Relaxed structures from a DFT study of interstitial H in amorphous In-Zn oxide (In:Zn = 2:1)

They can include metastable forms and reference structures, such as a clean host or a free molecule. Learned potentials proposed many of the starting structures, and made any amorphous part.

A periodic cell (HIn48O96Zn24, charge +1), relaxed in r2SCAN:
169
Lattice="13.0295 0 0 0 13.0295 0 0 0 13.0295" pbc="T T T"
O 0.436 11.793 0.03
In 8.938 6.279 0.117
O 0.243 2.218 0.154
O 10.914 5.34 0.332
O 9.459 2.645 0.379
O 6.789 6.231 0.49
O 0.361 6.723 0.625
In 2.183 2.218 0.845
Zn 1.734 5.298 0.799
O 10.104 7.968 0.758
O 8.08 9.74 0.853
In 12.313 10.345 0.937
In 7.861 1.426 0.994
O 3.204 6.634 0.962
In 12.41 0.575 1.143
O 4.273 1.896 1.14
Zn 2.053 11.852 1.12
In 6.442 8.323 1.227
O 5.325 10.21 1.155
In 1.734 8.266 1.43
Zn 4.758 13.016 1.39
O 6.714 12.633 1.522
In 6.935 4.432 1.577
In 10.658 3.739 1.723
In 11.653 6.867 1.786
O 11.354 11.916 1.821
O 1.497 0.531 1.975
O 2.265 3.964 2.027
O 8.869 5.071 2.156
O 12.729 8.833 2.25
O 2.273 10.245 2.28
Zn 9.209 9.057 2.416
O 11.535 2.008 2.509
O 6.766 2.483 2.494
Zn 4.76 2.807 2.764
O 5.317 4.768 2.861
In 3.88 6.399 2.884
O 7.774 7.811 2.927
O 8.774 0.532 3.005
O 11.707 5.096 2.994
O 5.084 8.108 3.029
In 4.362 10.255 3.018
O 4.218 12.393 3.129
Zn 10.258 12.166 3.308
O 2.055 7.409 3.388
O 10.473 7.755 3.424
In 7.439 11.847 3.372
Zn 2.646 0.439 3.594
O 9.156 10.597 3.74
Zn 2.296 3.867 3.938
In 9.009 6.272 3.91
O 3.357 2.248 3.998
Zn 1.798 10.572 4.195
In 12.063 8.736 4.34
O 6.152 10.456 4.26
In 7.489 1.823 4.36
In 10.802 1.798 4.423
O 9.118 3.034 4.624
In 6.533 8.299 4.613
O 3.609 5.496 4.75
O 1.607 12.488 4.879
O 11.077 12.873 4.899
In 5.576 4.886 5.048
In 12.235 4.973 4.994
O 3.52 10.109 4.991
O 7.212 6.202 5.119
O 0.155 10.257 5.118
O 7.057 12.948 5.225
In 1.858 6.667 5.329
Zn 12.809 12.337 5.303
O 5.921 2.86 5.354
O 1.267 4.574 5.359
O 12.767 7.026 5.381
O 10.229 5.737 5.629
Zn 5.264 11.695 5.552
Zn 4.22 1.859 5.657
Zn 9.281 10.135 5.714
O 11.632 3.14 5.789
O 7.935 8.79 6.055
O 10.968 9.242 6.143
O 4.187 0.048 6.26
H 0.056 2.404 6.377
In 9.635 3.813 6.528
Zn 2.498 12.166 6.57
O 0.904 2.068 6.765
O 5.373 7.951 6.766
In 10.924 7.304 6.948
In 3.671 9.246 6.876
O 5.375 5.252 7.147
O 9.542 1.187 7.202
O 2.535 7.396 7.174
In 7.804 13.016 7.234
O 7.773 4.2 7.285
In 7.34 6.248 7.347
In 12.854 10.055 7.314
O 9.152 11.343 7.269
O 12.579 12.216 7.321
O 3.81 2.687 7.427
Zn 6.694 9.354 7.377
O 1.981 10.368 7.399
In 1.968 3.809 7.462
O 5.216 10.733 7.472
Zn 10.717 12.652 7.682
In 5.94 3.297 7.758
O 0.245 5.175 7.769
O 6.335 1.27 7.942
O 9.179 6.922 8.037
O 12.487 8.103 8.11
Zn 4.265 0.802 8.155
In 4.322 6.581 8.357
O 2.463 12.904 8.449
In 0.615 0.821 8.462
O 10.3 4.04 8.467
Zn 1.053 6.797 8.492
Zn 9.954 2.132 8.83
O 2.898 5.148 8.905
In 12.249 3.911 9.012
O 11.881 1.706 9.192
O 7.12 9.559 9.214
Zn 2.015 10.975 9.248
O 7.506 12.348 9.318
In 8.973 10.677 9.365
O 1.186 2.948 9.503
O 6.493 6.388 9.525
In 5.541 11.297 9.527
O 0.156 10.419 9.601
O 10.606 12.12 9.687
O 4.158 8.13 9.76
O 6.044 3.156 9.886
O 4.882 0.298 10.031
O 10.091 8.997 9.981
In 9.35 6.835 10.055
In 6.832 1.237 10.169
In 12.233 8.577 10.24
O 8.931 1.948 10.425
O 0.97 7.355 10.357
O 3.451 11.014 10.456
O 0.906 0.21 10.622
In 2.7 4.005 10.643
In 6.26 8.274 10.63
O 11.313 6.722 10.726
Zn 2.575 8.17 10.887
In 6.624 4.746 11.031
In 3.039 0.096 11.066
O 11.652 3.766 11.08
In 12.397 11.754 11.07
In 12.766 1.947 11.22
In 9.533 0.104 11.273
O 8.7 5.104 11.315
O 5.935 10.508 11.432
Zn 9.712 3.418 11.591
O 8.207 7.774 11.599
O 8.869 11.143 11.616
O 4.509 4.769 11.68
O 3.122 2.178 11.754
In 12.53 5.59 11.922
O 1.358 4.682 12.041
O 11.684 9.865 12.048
O 11.413 0.404 12.11
O 7.533 0.416 12.15
In 9.593 9.292 12.194
O 5.217 8.125 12.439
In 4.088 10.176 12.438
Zn 4.835 2.841 12.517
O 2.323 9.08 12.579
Zn 4.551 6.373 12.661
O 6.669 3.324 12.805
In 7.132 11.369 12.89
O 3.584 12.264 12.973

A periodic cell (HIn48O96Zn24, charge +1), relaxed in HSE06:
169
Lattice="13.0295 0 0 0 13.0295 0 0 0 13.0295" pbc="T T T"
O 0.435 11.776 0.029
O 0.274 2.186 0.124
In 8.928 6.293 0.106
O 10.886 5.343 0.337
O 9.427 2.666 0.404
O 6.831 6.262 0.545
O 0.342 6.722 0.637
Zn 1.72 5.296 0.8
O 10.091 7.968 0.752
O 8.067 9.733 0.843
In 2.19 2.202 0.853
In 12.304 10.352 0.935
In 7.88 1.396 1.023
O 3.205 6.617 0.981
In 12.418 0.58 1.131
O 4.274 1.901 1.139
Zn 2.049 11.841 1.127
In 6.441 8.328 1.241
O 5.301 10.175 1.17
In 1.731 8.254 1.435
Zn 4.752 13.014 1.383
O 6.7 12.604 1.514
In 6.949 4.436 1.58
In 10.625 3.758 1.736
In 11.636 6.876 1.778
O 11.364 11.93 1.806
O 1.488 0.528 1.969
O 2.235 3.943 2.016
O 8.864 5.068 2.201
O 12.72 8.843 2.24
O 2.266 10.226 2.284
Zn 9.195 9.071 2.421
O 11.525 2.027 2.475
O 6.782 2.482 2.485
Zn 4.772 2.81 2.764
O 5.334 4.772 2.862
In 3.899 6.407 2.891
O 8.74 0.519 2.961
O 11.71 5.107 2.976
O 7.768 7.838 2.962
In 4.351 10.252 3.025
O 5.092 8.105 3.055
O 4.181 12.376 3.101
Zn 10.24 12.192 3.275
O 2.072 7.402 3.386
O 10.476 7.758 3.413
In 7.418 11.849 3.373
Zn 2.634 0.439 3.597
O 9.138 10.625 3.73
Zn 2.297 3.857 3.931
In 8.994 6.304 3.913
O 3.365 2.244 3.997
Zn 1.793 10.571 4.197
In 7.504 1.821 4.348
In 12.067 8.723 4.334
O 6.139 10.468 4.261
In 10.87 1.825 4.406
O 9.15 2.975 4.646
In 6.525 8.309 4.633
O 3.627 5.494 4.741
O 11.1 12.904 4.838
O 1.593 12.482 4.878
In 12.242 5.001 4.963
O 3.517 10.115 4.999
In 5.587 4.891 5.051
O 7.214 6.21 5.142
O 0.151 10.235 5.125
O 7.085 12.96 5.223
O 5.94 2.871 5.329
O 1.266 4.587 5.343
In 1.868 6.652 5.313
Zn 12.794 12.308 5.31
O 12.78 7.028 5.369
Zn 4.248 1.859 5.649
O 10.228 5.752 5.617
Zn 5.266 11.677 5.578
Zn 9.26 10.145 5.714
O 11.656 3.175 5.758
O 7.902 8.817 6.069
O 10.947 9.235 6.102
O 4.195 0.047 6.252
H 0.054 2.45 6.396
In 9.661 3.818 6.509
Zn 2.505 12.159 6.556
O 0.887 2.103 6.796
O 5.336 7.956 6.769
In 10.88 7.331 6.929
In 3.654 9.242 6.871
O 9.553 1.158 7.238
O 5.404 5.245 7.153
O 2.53 7.384 7.153
In 7.817 13.019 7.238
O 7.795 4.166 7.27
In 12.863 10.052 7.31
O 9.137 11.335 7.293
O 12.567 12.2 7.321
O 3.828 2.689 7.412
In 7.361 6.195 7.37
Zn 6.66 9.336 7.409
O 1.976 10.355 7.405
In 1.988 3.809 7.486
O 5.191 10.726 7.499
Zn 10.712 12.632 7.729
In 5.956 3.284 7.755
O 0.287 5.155 7.805
O 6.345 1.263 7.936
O 9.181 6.902 8.05
Zn 4.261 0.804 8.147
O 12.438 8.123 8.088
In 4.316 6.571 8.338
O 10.341 4.02 8.43
O 2.446 12.91 8.419
In 0.613 0.818 8.458
Zn 1.02 6.832 8.457
Zn 9.964 2.137 8.839
O 2.955 5.103 8.907
In 12.27 3.897 9.018
O 11.899 1.694 9.201
O 7.106 9.558 9.241
Zn 1.999 11.007 9.244
O 7.487 12.341 9.321
In 8.954 10.676 9.38
O 1.189 2.944 9.529
O 6.523 6.373 9.525
In 5.526 11.296 9.542
O 0.14 10.431 9.603
O 10.594 12.104 9.714
O 4.179 8.088 9.763
O 6.092 3.143 9.872
O 4.875 0.299 10.026
O 10.085 9.004 9.984
In 9.367 6.843 10.064
In 6.84 1.22 10.162
In 12.223 8.592 10.231
O 0.974 7.431 10.296
O 8.939 1.927 10.431
O 3.442 11.018 10.457
O 0.922 0.194 10.615
In 6.261 8.247 10.624
In 2.688 4.013 10.659
O 11.324 6.738 10.739
Zn 2.581 8.189 10.872
In 6.626 4.736 11.016
In 3.048 0.098 11.081
O 11.653 3.755 11.076
In 12.402 11.752 11.08
In 12.777 1.934 11.208
In 9.54 0.096 11.283
O 8.697 5.112 11.313
O 5.919 10.534 11.449
Zn 9.694 3.412 11.606
O 8.22 7.773 11.586
O 8.867 11.14 11.624
O 4.509 4.785 11.662
O 3.12 2.185 11.76
In 12.493 5.573 11.94
O 1.345 4.738 12.02
O 11.42 0.4 12.103
O 11.67 9.873 12.055
O 7.556 0.42 12.169
In 9.589 9.291 12.19
O 5.247 8.114 12.433
In 4.094 10.175 12.447
Zn 4.827 2.871 12.529
O 2.362 9.053 12.596
Zn 4.53 6.384 12.658
O 6.652 3.384 12.801
In 7.139 11.365 12.885
O 3.573 12.256 12.97

A periodic cell (In48O96Zn24), relaxed in r2SCAN:
168
Lattice="13.0295 0 0 0 13.0295 0 0 0 13.0295" pbc="T T T"
In 9.02 6.291 0.142
O 0.418 11.781 0.113
O 0.188 2.264 0.243
O 9.451 2.68 0.326
O 11 5.354 0.325
O 6.827 6.233 0.494
O 0.421 6.737 0.627
In 7.705 1.612 0.778
In 2.181 2.235 0.773
Zn 1.752 5.286 0.792
O 10.167 7.985 0.826
O 4.291 1.942 1.05
O 3.245 6.605 0.953
O 8.124 9.777 1.013
In 12.32 10.315 1.022
O 5.377 10.277 1.134
Zn 2.102 11.878 1.072
In 12.429 0.537 1.248
In 6.508 8.335 1.232
Zn 4.826 0.036 1.334
In 1.786 8.261 1.446
In 10.742 3.706 1.64
In 6.97 4.487 1.631
O 6.85 12.735 1.603
In 11.714 6.823 1.808
O 1.55 0.557 1.946
O 2.293 3.952 2.029
O 8.935 5.076 2.131
O 11.489 11.847 2.084
O 12.798 8.794 2.309
O 2.295 10.268 2.265
O 11.508 1.978 2.523
O 6.783 2.49 2.483
Zn 9.294 9.011 2.49
Zn 4.751 2.821 2.709
O 5.34 4.766 2.906
O 11.836 4.999 2.937
In 3.922 6.374 2.885
O 7.823 7.78 2.946
O 5.085 8.126 3.01
In 4.404 10.321 2.974
O 4.241 12.449 3.044
O 8.977 0.427 3.407
O 2.105 7.349 3.39
In 7.572 11.83 3.447
O 10.544 7.677 3.459
Zn 2.666 0.423 3.591
Zn 10.467 11.943 3.652
Zn 2.297 3.802 3.938
In 9.043 6.206 3.933
O 9.22 10.475 3.929
O 3.403 2.223 3.991
Zn 1.696 10.719 4.116
O 6.216 10.425 4.216
In 10.534 1.706 4.32
In 7.417 1.804 4.38
In 12.196 8.594 4.391
O 8.972 3.117 4.568
In 6.567 8.323 4.571
O 3.577 5.418 4.76
O 1.513 12.508 4.838
O 3.579 10.448 4.928
In 12.157 4.73 4.961
In 5.585 4.916 5.125
O 7.174 6.242 5.075
O 11.309 12.943 5.082
O 6.885 12.964 5.175
In 1.77 6.484 5.268
O 12.736 6.766 5.308
O 0.758 9.546 5.315
O 5.905 2.901 5.401
O 1.238 4.362 5.455
Zn 5.197 11.741 5.531
O 10.218 5.625 5.608
Zn 0.034 0.41 5.676
Zn 4.254 1.881 5.678
O 11.494 2.951 5.739
Zn 9.298 9.791 5.883
O 11.105 9.12 6.13
O 4.101 0.107 6.311
O 7.787 8.568 6.268
In 3.125 9.18 6.429
In 9.575 3.725 6.513
Zn 2.394 12.369 6.642
O 1.123 1.588 6.771
O 4.985 8.289 6.807
In 11.264 7.025 7.046
Zn 10.678 12.565 7.035
O 9.377 1.034 7.085
O 2.33 7.353 7.084
O 7.734 4.324 7.169
O 5.443 5.461 7.224
O 9.184 11.23 7.225
In 7.611 12.805 7.231
In 1.952 3.493 7.342
In 7.53 6.398 7.309
In 12.915 10.103 7.265
Zn 6.469 9.466 7.388
O 5.906 11.33 7.422
O 12.588 12.205 7.384
O 3.914 2.732 7.481
O 2.034 10.569 7.47
In 5.995 3.392 7.785
O 12.672 5.436 7.773
O 6.394 1.339 7.971
O 9.438 6.849 8.03
Zn 4.372 0.803 8.188
In 4.127 6.709 8.189
O 12.634 8.218 8.172
O 10.154 3.736 8.47
In 0.607 0.754 8.641
Zn 0.99 6.653 8.555
Zn 9.966 1.791 8.749
O 2.652 5.207 8.707
O 2.566 12.962 8.746
In 12.117 3.842 8.956
O 7.109 9.584 9.216
O 11.872 1.662 9.306
O 1.136 3.038 9.286
In 9.068 10.722 9.36
Zn 2.106 10.91 9.361
O 7.697 12.413 9.419
O 6.963 6.512 9.581
In 5.732 11.382 9.61
O 0.278 10.42 9.762
O 6.144 3.253 9.898
O 4.181 7.81 9.948
O 10.676 12.077 9.859
O 10.076 9.039 10.025
O 5.004 0.345 10.088
In 6.923 1.317 10.139
In 9.266 6.917 10.061
In 12.234 8.608 10.256
O 9.01 1.913 10.438
O 3.644 10.956 10.419
In 2.638 4.075 10.514
O 0.911 7.216 10.457
In 6.319 8.302 10.668
O 0.869 0.291 10.783
O 11.23 6.828 10.833
In 3.082 0.139 10.974
In 6.694 4.851 11.039
Zn 2.548 8.007 10.984
O 11.68 3.827 11.059
In 12.401 11.748 11.158
In 9.524 0.068 11.327
In 12.596 1.931 11.353
O 8.752 5.128 11.374
Zn 9.734 3.443 11.5
O 6.046 10.506 11.492
O 3.102 2.255 11.647
O 4.521 4.834 11.559
O 8.235 7.833 11.731
O 8.882 11.154 11.769
In 12.587 5.68 11.856
O 1.382 4.663 12.024
O 7.458 0.429 12.114
O 11.716 9.843 12.128
O 11.366 0.388 12.283
In 9.638 9.312 12.26
Zn 4.801 2.935 12.408
In 4.146 10.185 12.403
O 5.27 8.152 12.484
Zn 4.548 6.412 12.597
O 2.385 9.064 12.588
O 6.639 3.37 12.831
O 3.614 12.298 12.912
In 7.166 11.383 13.008

A periodic cell (In48O96Zn24), relaxed in HSE06:
168
Lattice="13.0295 0 0 0 13.0295 0 0 0 13.0295" pbc="T T T"
In 9.017 6.301 0.124
O 0.409 11.777 0.118
O 0.221 2.23 0.217
O 9.428 2.695 0.337
O 10.979 5.355 0.321
O 6.881 6.254 0.525
O 0.408 6.734 0.629
In 7.684 1.631 0.762
In 2.187 2.211 0.79
Zn 1.74 5.279 0.789
O 10.156 7.983 0.809
O 4.29 1.938 1.048
O 3.241 6.593 0.961
O 8.106 9.759 0.997
In 12.31 10.323 1.024
O 5.36 10.258 1.141
Zn 2.093 11.862 1.077
In 12.429 0.543 1.242
In 6.508 8.334 1.226
Zn 4.82 0.021 1.334
In 1.777 8.252 1.455
In 10.706 3.723 1.65
In 6.978 4.5 1.635
O 6.856 12.727 1.597
In 11.701 6.826 1.787
O 1.545 0.548 1.952
O 2.267 3.931 2.02
O 11.498 11.859 2.078
O 8.932 5.064 2.16
O 12.79 8.799 2.293
O 2.304 10.251 2.275
O 11.488 1.99 2.494
O 6.795 2.492 2.48
Zn 9.29 9.016 2.475
Zn 4.763 2.823 2.704
O 5.348 4.773 2.897
O 11.829 5.009 2.922
In 3.936 6.385 2.88
O 7.839 7.78 2.948
O 5.11 8.117 3.02
In 4.405 10.311 2.98
O 4.232 12.427 3.042
O 8.974 0.428 3.417
O 2.115 7.335 3.386
O 10.549 7.669 3.434
In 7.568 11.844 3.451
Zn 2.67 0.42 3.592
Zn 10.458 11.964 3.634
Zn 2.312 3.8 3.935
In 9.046 6.218 3.929
O 9.211 10.488 3.913
O 3.417 2.22 3.992
Zn 1.718 10.696 4.136
O 6.221 10.432 4.206
In 10.547 1.717 4.303
In 7.425 1.804 4.374
In 12.185 8.565 4.379
In 6.607 8.339 4.541
O 8.979 3.088 4.59
O 3.593 5.425 4.741
O 1.535 12.495 4.848
In 12.165 4.749 4.935
O 3.594 10.385 4.945
In 5.589 4.923 5.124
O 7.171 6.25 5.075
O 11.311 12.963 5.069
O 6.897 12.973 5.178
In 1.786 6.481 5.263
O 12.754 6.759 5.306
O 0.691 9.571 5.29
O 5.92 2.914 5.384
O 1.254 4.368 5.465
Zn 5.211 11.733 5.54
O 10.222 5.64 5.593
Zn 0.046 0.379 5.673
Zn 4.284 1.873 5.672
O 11.496 2.983 5.696
Zn 9.29 9.788 5.88
O 11.079 9.077 6.106
O 4.112 0.1 6.311
O 7.761 8.575 6.261
In 9.59 3.749 6.497
In 3.17 9.179 6.498
Zn 2.403 12.368 6.651
O 1.111 1.579 6.784
O 4.972 8.289 6.948
In 11.251 7.031 7.049
Zn 10.67 12.554 7.011
O 9.373 1.004 7.109
O 2.339 7.347 7.071
O 7.745 4.324 7.161
O 5.445 5.453 7.225
In 12.912 10.096 7.222
O 9.178 11.215 7.236
In 7.613 12.802 7.24
In 1.968 3.471 7.337
In 7.522 6.383 7.311
Zn 6.481 9.467 7.421
O 5.917 11.333 7.44
O 12.579 12.18 7.38
O 3.929 2.732 7.466
O 2.023 10.555 7.467
In 6.015 3.386 7.778
O 12.633 5.469 7.81
O 6.404 1.34 7.971
O 9.422 6.847 8.031
Zn 4.38 0.805 8.185
In 4.126 6.682 8.222
O 12.606 8.255 8.161
O 10.18 3.714 8.435
Zn 0.977 6.674 8.54
In 0.601 0.749 8.641
O 2.659 5.189 8.707
O 2.557 12.963 8.745
Zn 9.975 1.787 8.753
In 12.121 3.844 8.958
O 11.887 1.664 9.313
O 1.133 3.054 9.263
O 7.103 9.596 9.253
In 9.073 10.736 9.366
Zn 2.093 10.931 9.359
O 7.692 12.409 9.425
O 6.954 6.508 9.582
In 5.737 11.386 9.63
O 0.285 10.422 9.814
O 6.183 3.248 9.883
O 10.67 12.074 9.893
O 4.172 7.757 9.992
O 10.074 9.055 10.022
O 5.004 0.345 10.085
In 6.932 1.309 10.133
In 9.272 6.927 10.056
In 12.224 8.627 10.246
O 9.016 1.899 10.443
O 0.893 7.251 10.431
O 3.645 10.957 10.417
In 2.617 4.073 10.512
In 6.319 8.289 10.667
O 0.871 0.287 10.774
O 11.227 6.849 10.841
In 3.085 0.142 10.974
In 6.695 4.846 11.021
Zn 2.52 8.023 10.989
O 11.686 3.822 11.055
In 12.4 11.749 11.173
In 9.526 0.069 11.345
In 12.591 1.92 11.349
O 8.743 5.134 11.364
Zn 9.726 3.444 11.506
O 4.531 4.838 11.542
O 6.036 10.528 11.512
O 3.095 2.262 11.64
O 8.246 7.835 11.704
O 8.887 11.166 11.802
In 12.565 5.686 11.854
O 1.373 4.711 11.996
O 7.46 0.441 12.117
O 11.696 9.854 12.145
In 9.633 9.313 12.247
O 11.366 0.397 12.286
Zn 4.785 2.958 12.415
In 4.149 10.19 12.405
O 5.295 8.142 12.481
Zn 4.502 6.431 12.563
O 2.413 9.053 12.614
O 6.627 3.393 12.845
O 3.599 12.294 12.906
In 7.171 11.38 13.014

A periodic cell (HIn48O96Zn24, charge +1), relaxed in r2SCAN:
169
Lattice="13.0295 0 0 0 13.0295 0 0 0 13.0295" pbc="T T T"
O 0.448 11.764 0.047
In 8.977 6.247 0.106
O 0.274 2.192 0.181
O 9.468 2.615 0.321
O 10.952 5.311 0.317
O 6.808 6.202 0.472
O 0.395 6.69 0.635
In 7.729 1.551 0.8
In 2.223 2.179 0.846
Zn 1.758 5.259 0.809
O 10.131 7.937 0.762
O 8.113 9.712 0.88
O 3.228 6.602 0.98
In 12.333 10.315 0.959
O 4.329 1.865 1.126
O 5.389 10.237 1.141
Zn 2.08 11.818 1.11
In 12.441 0.538 1.169
In 6.483 8.3 1.225
In 1.759 8.234 1.44
Zn 4.831 12.986 1.394
In 6.951 4.451 1.616
O 6.851 12.68 1.555
In 10.686 3.692 1.677
In 11.678 6.823 1.785
O 1.55 0.496 1.978
O 2.31 3.925 2.029
O 11.477 11.87 1.975
O 8.905 5.046 2.127
O 12.759 8.791 2.259
O 2.332 10.214 2.275
Zn 9.241 8.993 2.425
O 11.531 1.966 2.497
O 6.806 2.468 2.492
Zn 4.783 2.787 2.756
O 5.327 4.751 2.879
In 3.894 6.389 2.908
O 7.801 7.747 2.927
O 11.728 5.042 2.972
O 5.113 8.094 3.009
In 4.42 10.239 3.009
O 4.306 12.376 3.138
O 8.928 0.486 3.313
O 2.079 7.405 3.421
O 10.501 7.696 3.433
In 7.515 11.845 3.424
Zn 10.352 12.032 3.451
Zn 2.712 0.399 3.581
O 9.187 10.51 3.781
Zn 2.317 3.824 3.942
In 9.046 6.194 3.919
O 3.392 2.213 3.994
Zn 1.838 10.504 4.187
In 12.095 8.678 4.347
O 6.214 10.418 4.253
In 10.66 1.718 4.35
In 7.48 1.809 4.378
O 9.066 3.096 4.596
In 6.568 8.264 4.603
O 3.612 5.46 4.76
O 1.682 12.431 4.857
In 12.233 4.864 4.971
O 3.579 10.113 4.989
O 11.138 12.839 5.046
In 5.584 4.865 5.069
O 7.228 6.164 5.11
O 0.194 10.204 5.116
O 6.979 12.93 5.24
In 1.853 6.607 5.348
Zn 12.91 12.308 5.282
O 5.918 2.842 5.369
O 1.272 4.508 5.364
O 12.769 6.945 5.376
Zn 5.252 11.669 5.528
O 10.259 5.664 5.635
Zn 4.23 1.834 5.67
O 11.602 3.024 5.722
Zn 9.292 9.999 5.745
O 7.934 8.683 6.106
O 11.006 9.168 6.16
O 4.192 0.029 6.281
H 0.03 2.321 6.362
In 9.636 3.734 6.532
Zn 2.518 12.133 6.587
O 0.873 2.009 6.785
O 5.364 7.929 6.764
In 3.678 9.221 6.863
In 11.017 7.205 6.952
O 9.491 1.176 7.113
O 5.399 5.246 7.162
O 2.537 7.372 7.176
O 9.161 11.32 7.21
Zn 10.707 12.622 7.166
In 7.763 12.974 7.22
O 7.783 4.185 7.294
In 7.394 6.239 7.333
In 12.874 10.01 7.324
O 12.593 12.158 7.311
O 3.811 2.673 7.437
Zn 6.684 9.319 7.397
O 1.999 10.338 7.404
In 1.95 3.754 7.472
O 5.226 10.707 7.479
In 5.95 3.293 7.77
O 0.223 5.142 7.77
O 6.337 1.267 7.947
O 9.257 6.852 8.032
O 12.539 8.059 8.129
Zn 4.254 0.788 8.165
In 4.329 6.57 8.348
In 0.588 0.744 8.477
O 10.306 3.899 8.465
Zn 1.088 6.732 8.527
O 2.455 12.868 8.463
Zn 10.007 1.96 8.805
O 2.879 5.149 8.897
In 12.251 3.854 9.015
O 11.908 1.662 9.241
O 7.169 9.544 9.217
Zn 2.032 10.934 9.262
O 7.516 12.315 9.281
In 9.032 10.701 9.352
O 1.208 2.926 9.498
O 6.553 6.395 9.521
In 5.561 11.273 9.53
O 0.178 10.381 9.617
O 4.173 8.079 9.793
O 10.625 12.101 9.752
O 6.05 3.144 9.904
O 4.886 0.272 10.018
O 10.105 8.996 9.987
In 6.844 1.213 10.132
In 9.35 6.853 10.052
In 12.246 8.552 10.25
O 8.951 1.901 10.404
O 0.968 7.29 10.403
O 3.471 10.986 10.466
O 0.918 0.177 10.649
In 2.71 3.988 10.634
In 6.284 8.272 10.638
O 11.304 6.719 10.754
Zn 2.583 8.114 10.911
In 6.648 4.753 11.012
In 3.053 0.068 11.068
O 11.69 3.751 11.085
In 12.383 11.729 11.073
In 9.552 0.085 11.306
In 12.786 1.917 11.253
O 8.716 5.086 11.304
O 5.962 10.484 11.433
Zn 9.745 3.404 11.522
O 8.223 7.762 11.618
O 4.538 4.76 11.675
O 8.868 11.139 11.664
O 3.135 2.158 11.75
In 12.573 5.592 11.903
O 1.387 4.653 12.05
O 7.464 0.388 12.085
O 11.696 9.841 12.073
O 11.427 0.383 12.171
In 9.608 9.282 12.204
In 4.114 10.152 12.437
Zn 4.837 2.842 12.492
O 5.243 8.112 12.459
O 2.354 9.049 12.591
Zn 4.581 6.356 12.679
O 6.678 3.305 12.834
In 7.142 11.344 12.928
O 3.625 12.246 12.983
